Relaxed structures: Fm-3m PrN(100) on Fd-3m Ge(100)

5 cells of PrN(100) on 4 of Ge(100), with [031] along [011]; the film is strained by −2.7% and −2.7% in the plane and +1.9% along its normal. The learned potential PET-MAD placed the film on the substrate, for up to three pairs of terminations. DFT then relaxed up to 6 Å on each side of the interface, with the rest of the substrate held and the rest of the film rigid, and the same atoms of each slab alone.

The interface (64 Ge, 8 H, 45 N and 45 Pr atoms), relaxed in r2SCAN+rVV10:
162
Lattice="8.0016 0 0 0 8.0016 0 0 0 60.48" pbc="T T F"
H 1.194 2.016 7.099
H 2.812 2.007 7.105
H 5.195 2.016 7.099
H 6.813 2.007 7.105
H 1.194 6.016 7.099
H 2.812 6.008 7.105
H 5.195 6.016 7.099
H 6.813 6.008 7.105
Ge 0.005 2.009 8.044
Ge 4.006 2.009 8.044
Ge 0.005 6.01 8.044
Ge 4.006 6.01 8.044
Ge 0.003 0.008 9.421
Ge 4.004 0.008 9.421
Ge 0.003 4.009 9.421
Ge 4.004 4.009 9.421
Ge 2.004 0.005 10.83
Ge 6.004 0.005 10.83
Ge 2.004 4.005 10.83
Ge 6.004 4.005 10.83
Ge 2.001 2.005 12.251
Ge 6.002 2.005 12.251
Ge 2.001 6.005 12.251
Ge 6.002 6.005 12.251
Ge 0 2 13.668
Ge 4.001 2 13.668
Ge 0 6.001 13.668
Ge 4.001 6.001 13.668
Ge 0 0 15.083
Ge 4.001 0 15.083
Ge 0 4.001 15.083
Ge 4.001 4.001 15.083
Ge 2 0 16.497
Ge 6.001 0 16.497
Ge 2 4.001 16.497
Ge 6.001 4.001 16.497
Ge 2 2 17.912
Ge 6.001 2 17.912
Ge 2 6.001 17.912
Ge 6.001 6.001 17.912
Ge 0 2 19.326
Ge 4.001 2 19.326
Ge 0 6.001 19.326
Ge 4.001 6.001 19.326
Ge 0 0 20.741
Ge 4.001 0 20.741
Ge 0 4.001 20.741
Ge 4.001 4.001 20.741
Ge 2 0 22.155
Ge 6.001 0 22.155
Ge 2 4.001 22.155
Ge 6.001 4.001 22.155
Ge 2 2 23.57
Ge 6.001 2 23.57
Ge 2 6.001 23.57
Ge 6.001 6.001 23.57
Ge 4.003 1.997 24.956
Ge -0.001 6.004 24.955
Ge 0.002 2.012 25.057
Ge 3.998 5.989 25.055
Ge 4 0.058 26.432
Ge 7.997 7.941 26.433
Ge 3.975 3.92 26.458
Ge 0.027 4.084 26.459
Ge 5.999 0.004 27.868
Ge 6.003 3.997 27.864
Ge 1.999 7.999 27.862
Ge 2.002 4 27.952
Ge 1.279 1.958 29.188
Ge 6.667 2.001 29.175
Ge 2.694 6.04 29.209
Ge 5.318 6.002 29.155
Pr 7.588 0.8 32.036
Pr 5.969 3.982 31.964
Pr 4.351 7.175 32.04
Pr 2.774 2.392 32.069
Pr 1.167 5.577 32.063
N 6.783 6.384 32.244
N 5.149 1.584 32.255
N 0.354 3.204 32.27
N 3.585 4.767 32.269
N 1.966 7.988 32.278
N 7.567 0.787 34.678
Pr 5.176 1.59 34.679
N 2.764 2.381 34.68
Pr 0.358 3.187 34.69
N 5.971 3.986 34.711
Pr 3.581 4.785 34.69
N 1.173 5.591 34.676
Pr 6.765 6.381 34.675
N 4.373 7.182 34.678
Pr 1.968 7.986 34.696
Pr 7.57 0.785 37.332
N 5.17 1.585 37.332
Pr 2.769 2.386 37.332
N 0.369 3.186 37.332
Pr 5.97 3.986 37.332
N 3.57 4.786 37.332
Pr 1.169 5.586 37.332
N 6.77 6.386 37.332
Pr 4.37 7.186 37.332
N 1.969 7.987 37.332
N 7.57 0.785 39.981
Pr 5.17 1.585 39.981
N 2.769 2.386 39.981
Pr 0.369 3.186 39.981
N 5.97 3.986 39.981
Pr 3.57 4.786 39.981
N 1.169 5.586 39.981
Pr 6.77 6.386 39.981
N 4.37 7.186 39.981
Pr 1.969 7.987 39.981
Pr 7.57 0.785 42.631
N 5.17 1.585 42.631
Pr 2.769 2.386 42.631
N 0.369 3.186 42.631
Pr 5.97 3.986 42.631
N 3.57 4.786 42.631
Pr 1.169 5.586 42.631
N 6.77 6.386 42.631
Pr 4.37 7.186 42.631
N 1.969 7.987 42.631
N 7.57 0.785 45.281
Pr 5.17 1.585 45.281
N 2.769 2.386 45.281
Pr 0.369 3.186 45.281
N 5.97 3.986 45.281
Pr 3.57 4.786 45.281
N 1.169 5.586 45.281
Pr 6.77 6.386 45.281
N 4.37 7.186 45.281
Pr 1.969 7.987 45.281
Pr 7.57 0.785 47.93
N 5.17 1.585 47.93
Pr 2.769 2.386 47.93
N 0.369 3.186 47.93
Pr 5.97 3.986 47.93
N 3.57 4.786 47.93
Pr 1.169 5.586 47.93
N 6.77 6.386 47.93
Pr 4.37 7.186 47.93
N 1.969 7.987 47.93
Pr 5.172 1.584 50.6
Pr 0.371 3.184 50.6
Pr 3.571 4.785 50.6
Pr 6.772 6.385 50.6
Pr 1.971 7.985 50.6
N 7.573 0.787 50.706
N 2.772 2.388 50.706
N 5.973 3.988 50.706
N 1.172 5.588 50.706
N 4.372 7.189 50.706
N 5.176 1.583 53.099
N 0.375 3.183 53.099
N 3.575 4.783 53.099
N 6.776 6.383 53.099
N 1.975 7.984 53.099
Pr 7.573 0.784 53.232
Pr 2.772 2.385 53.232
Pr 5.973 3.985 53.232
Pr 1.172 5.585 53.232
Pr 4.372 7.186 53.232

The strained slab of Fm-3m PrN(100) alone (45 N and 45 Pr atoms), relaxed in r2SCAN+rVV10:
90
Lattice="8.0016 0 0 0 8.0016 0 0 0 34.56" pbc="T T F"
Pr 7.568 0.787 6.763
Pr 2.767 2.387 6.763
Pr 5.968 3.987 6.763
Pr 1.167 5.588 6.763
Pr 4.367 7.188 6.763
N 5.168 1.587 6.883
N 0.367 3.187 6.883
N 3.568 4.787 6.883
N 6.768 6.387 6.883
N 1.967 7.988 6.882
N 7.568 0.787 9.282
Pr 5.168 1.587 9.335
N 2.767 2.387 9.282
Pr 0.366 3.187 9.335
N 5.968 3.987 9.282
Pr 3.567 4.787 9.335
N 1.167 5.588 9.282
Pr 6.768 6.388 9.335
N 4.368 7.188 9.282
Pr 1.967 7.988 9.335
Pr 7.568 0.786 11.987
N 5.168 1.587 11.987
Pr 2.767 2.387 11.987
N 0.367 3.187 11.987
Pr 5.968 3.987 11.987
N 3.567 4.787 11.987
Pr 1.167 5.588 11.987
N 6.768 6.388 11.987
Pr 4.367 7.188 11.987
N 1.967 7.988 11.987
N 7.568 0.786 14.637
Pr 5.168 1.587 14.637
N 2.767 2.387 14.637
Pr 0.367 3.187 14.637
N 5.968 3.987 14.637
Pr 3.567 4.787 14.637
N 1.167 5.588 14.637
Pr 6.768 6.388 14.637
N 4.367 7.188 14.637
Pr 1.967 7.988 14.637
Pr 7.568 0.786 17.286
N 5.168 1.587 17.286
Pr 2.767 2.387 17.286
N 0.367 3.187 17.286
Pr 5.968 3.987 17.286
N 3.567 4.787 17.286
Pr 1.167 5.588 17.286
N 6.768 6.388 17.286
Pr 4.367 7.188 17.286
N 1.967 7.988 17.286
N 7.568 0.786 19.936
Pr 5.168 1.587 19.936
N 2.767 2.387 19.936
Pr 0.367 3.187 19.936
N 5.968 3.987 19.936
Pr 3.567 4.787 19.936
N 1.167 5.588 19.936
Pr 6.768 6.388 19.936
N 4.367 7.188 19.936
Pr 1.967 7.988 19.936
Pr 7.568 0.786 22.585
N 5.168 1.587 22.585
Pr 2.767 2.387 22.585
N 0.367 3.187 22.585
Pr 5.968 3.987 22.585
N 3.567 4.787 22.585
Pr 1.167 5.588 22.585
N 6.768 6.388 22.585
Pr 4.367 7.188 22.585
N 1.967 7.988 22.585
Pr 5.17 1.585 25.255
Pr 0.369 3.186 25.255
Pr 3.569 4.786 25.255
Pr 6.77 6.386 25.255
Pr 1.969 7.986 25.255
N 7.571 0.788 25.361
N 2.77 2.389 25.361
N 5.971 3.989 25.361
N 1.17 5.589 25.361
N 4.37 7.19 25.361
N 5.174 1.584 27.754
N 0.373 3.184 27.754
N 3.573 4.784 27.754
N 6.774 6.385 27.754
N 1.973 7.985 27.754
Pr 7.571 0.785 27.887
Pr 2.77 2.386 27.887
Pr 5.97 3.986 27.887
Pr 1.169 5.587 27.887
Pr 4.37 7.187 27.887
